Relaxed crystal structures

Mg2SBr2 (R-3m), relaxed in r2SCAN+rVV10:
{"group": "R-3m", "cell": {"a": 3.744, "c": 27.868}, "sites": [["Mg", "6c", 0, 0, 0.3866], ["S", "3a", 0, 0, 0], ["Br", "6c", 0, 0, 0.2255]]}

Mg3Br4Cl2 (C2/m), relaxed in r2SCAN+rVV10:
{"group": "C2/m", "cell": {"a": 6.498, "b": 11.264, "c": 6.192, "beta": 89.07}, "sites": [["Mg", "2a", 0, 0, 0], ["Mg", "4g", 0, 0.3381, 0], ["Cl", "4i", 0.3285, 0, 0.2143], ["Br", "8j", 0.3304, 0.3328, 0.2451]]}

Mg3Br4Cl2 (C2/m), relaxed in r2SCAN+rVV10:
{"group": "C2/m", "cell": {"a": 6.499, "b": 11.266, "c": 6.543, "beta": 108.5}, "sites": [["Mg", "2a", 0, 0, 0], ["Mg", "4g", 0, 0.3381, 0], ["Cl", "4i", 0.737, 0, 0.2136], ["Br", "8j", 0.7436, 0.3327, 0.2446]]}

MgBr2 (Fd-3m), no spin, relaxed in r2SCAN+rVV10:
{"group": "Fd-3m", "origin": 2, "cell": {"a": 10.823}, "sites": [["Mg", "16d", 0.5, 0.5, 0.5], ["Br", "32e", 0.2535, 0.2535, 0.2535]]}

Mg3Br4Cl2 (Imma), relaxed in r2SCAN+rVV10:
{"group": "Imma", "cell": {"a": 7.536, "b": 22.558, "c": 10.59}, "sites": [["Mg", "4a", 0, 0, 0], ["Mg", "8h", 0, 0.169, -0.0018], ["Mg", "8g", 0.25, 0.0822, 0.25], ["Mg", "4d", 0.25, 0.25, 0.75], ["Cl", "8h", 0, 0.0079, 0.2386], ["Cl", "8i", 0.2275, 0.25, 0.9876], ["Br", "16j", 0.2467, 0.0835, -0.0003], ["Br", "8h", 0, 0.1664, 0.2474], ["Br", "8h", 0, 0.1678, 0.7473]]}

Mg2Br3Cl (R-3m), no spin, relaxed in r2SCAN+rVV10:
{"group": "R-3m", "cell": {"a": 8.645, "c": 22.949}, "sites": [["Mg", "3a", 0, 0, 0], ["Mg", "9d", 0.5, 0, 0.5], ["Cl", "6c", 0, 0, 0.1795], ["Br", "18h", 0.1539, 0.8461, 0.9394]]}

Mg2Br3Cl (R-3m), no spin, relaxed in r2SCAN+rVV10:
{"group": "R-3m", "cell": {"a": 7.488, "c": 18.811}, "sites": [["Mg", "3a", 0, 0, 0], ["Mg", "9d", 0.5, 0, 0.5], ["Cl", "6c", 0, 0, 0.2356], ["Br", "18h", 0.1652, 0.8348, 0.0834]]}

Ca2MgBr6 (P-31m), relaxed in r2SCAN+rVV10:
{"group": "P-31m", "cell": {"a": 7.08, "c": 6.308}, "sites": [["Mg", "1a", 0, 0, 0], ["Ca", "2c", "1/3", "2/3", 0], ["Br", "6k", 0.3127, 0, 0.2441]]}

MgBr2 (Ibam), no spin, relaxed in r2SCAN+rVV10:
{"group": "Ibam", "cell": {"a": 8.711, "b": 6.493, "c": 6.721}, "sites": [["Mg", "4a", 0, 0, 0.25], ["Br", "8j", 0.1319, 0.2276, 0]]}

Mg3Br4Cl2 (C2/c), relaxed in r2SCAN+rVV10:
{"group": "C2/c", "cell": {"a": 6.497, "b": 11.265, "c": 12.369, "beta": 89.04}, "sites": [["Mg", "4a", 0, 0, 0], ["Mg", "8f", 0.007, 0.331, -0.0003], ["Cl", "8f", 0.3312, 0.3345, 0.1069], ["Br", "8f", 0.3302, -0.0017, 0.1227], ["Br", "8f", 0.3274, 0.6672, 0.123]]}
